Relaxed structures: Pm-3m ScPd3(111) on R-3m MgB9N(0001)

1 cell of ScPd3(111) on 1 of MgB9N(0001), with [01-1] along [1-210]; the film is strained by −2.4% and −2.4% in the plane and +1.9% along its normal. The learned potential PET-MAD placed the film on the substrate, for up to three pairs of terminations. DFT then relaxed up to 6 Å on each side of the interface, with the rest of the substrate held and the rest of the film rigid, and the same atoms of each slab alone.

The interface (54 B, 6 Mg, 6 N, 18 Pd and 6 Sc atoms), relaxed in r2SCAN+rVV10:
90
Lattice="5.4759 0 0 -2.7379 4.7423 0 0 0 46.08" pbc="T T F"
Mg 5.45 0.011 7.076
B 2.739 0.655 7.185
B 1.937 2.05 7.184
B 3.545 2.05 7.172
B -0.872 2.657 8.323
B 0.871 2.66 8.325
B 0 4.17 8.324
N 0.001 0 9.14
B 0.001 1.488 9.412
B -1.448 3.998 9.41
B 1.45 3.998 9.412
B 2.738 0.099 10.024
B 1.456 2.321 10.024
B 4.023 2.322 10.024
N 2.739 1.581 10.371
B 0.001 2.143 11.074
B -0.882 3.671 11.074
B 0.884 3.672 11.074
B 0 1.006 12.323
B -1.867 4.239 12.323
B 1.867 4.239 12.323
Mg 2.738 1.581 12.464
Mg 0 3.162 13.626
B 0.871 0.503 13.767
B 4.604 0.503 13.767
B 2.738 3.736 13.767
B 1.853 1.07 15.022
B 3.623 1.07 15.022
B 2.738 2.603 15.022
N 0 3.162 15.711
B -1.283 2.421 16.051
B 1.283 2.421 16.051
B 0 4.643 16.051
B 1.283 0.741 16.693
B 4.193 0.741 16.693
B 2.738 3.26 16.693
N 0 0 17.033
B 2.738 0.559 17.723
B 1.853 2.092 17.723
B 3.623 2.092 17.723
B -0.871 2.658 18.977
B 0.871 2.658 18.977
B 0 4.168 18.977
Mg 0 0 19.119
Mg 2.738 1.581 20.28
B 0 2.155 20.422
B -0.871 3.665 20.422
B 0.871 3.665 20.422
B 0 1.016 21.672
B -1.857 4.233 21.672
B 1.858 4.233 21.672
N 2.738 1.58 22.371
B 1.457 0.839 22.709
B 4.02 0.84 22.709
B 2.739 3.06 22.709
B 0.001 1.673 23.325
B -1.287 3.904 23.326
B 1.288 3.904 23.325
N 0 3.16 23.556
B 0.891 0.513 24.408
B 4.586 0.513 24.406
B 2.738 3.712 24.408
Mg 0.007 3.156 25.521
B 1.881 1.08 25.719
B 3.593 1.085 25.71
B 2.741 2.571 25.719
Sc 5.473 0.001 26.981
Pd 2.74 0.01 27.501
Pd 1.383 2.361 27.5
Pd 4.098 2.362 27.501
Pd -0.004 1.562 29.734
Pd -1.395 3.964 29.727
Pd 1.38 3.96 29.735
Sc 2.735 1.579 29.874
Pd 1.365 0.789 32.089
Pd 4.103 0.789 32.089
Sc -0.003 3.16 32.089
Pd 2.734 3.16 32.089
Pd 1.365 2.37 34.422
Pd 4.103 2.37 34.422
Pd -0.004 4.741 34.422
Sc 2.734 4.741 34.422
Pd -0.008 1.579 36.736
Pd 1.363 3.95 36.736
Pd -1.376 3.951 36.735
Sc 2.733 1.578 36.752
Pd 1.375 0.796 39.029
Pd 4.088 0.793 39.029
Pd 2.734 3.144 39.028
Sc -0.007 3.16 39.004

The strained slab of Pm-3m ScPd3(111) alone (18 Pd and 6 Sc atoms), relaxed in r2SCAN+rVV10:
24
Lattice="5.4759 0 0 -2.7379 4.7423 0 0 0 25.6" pbc="T T F"
Pd 2.75 0.001 7.006
Pd 1.379 2.365 7.004
Pd 4.111 2.359 7.007
Sc -2.723 4.734 7.08
Pd 0.006 1.575 9.313
Sc 2.743 1.577 9.298
Pd -1.363 3.948 9.313
Pd 1.376 3.949 9.313
Pd 1.372 0.788 11.634
Pd 4.11 0.788 11.634
Sc 0.003 3.159 11.634
Pd 2.741 3.159 11.634
Pd -1.366 2.369 13.967
Pd 1.372 2.369 13.967
Sc -2.735 4.74 13.967
Pd 0.003 4.74 13.967
Pd -0.001 1.578 16.281
Sc 2.74 1.577 16.297
Pd -1.369 3.95 16.28
Pd 1.37 3.948 16.281
Sc -0.001 3.159 18.549
Pd 1.381 0.794 18.574
Pd 4.095 0.792 18.574
Pd 2.74 3.142 18.573
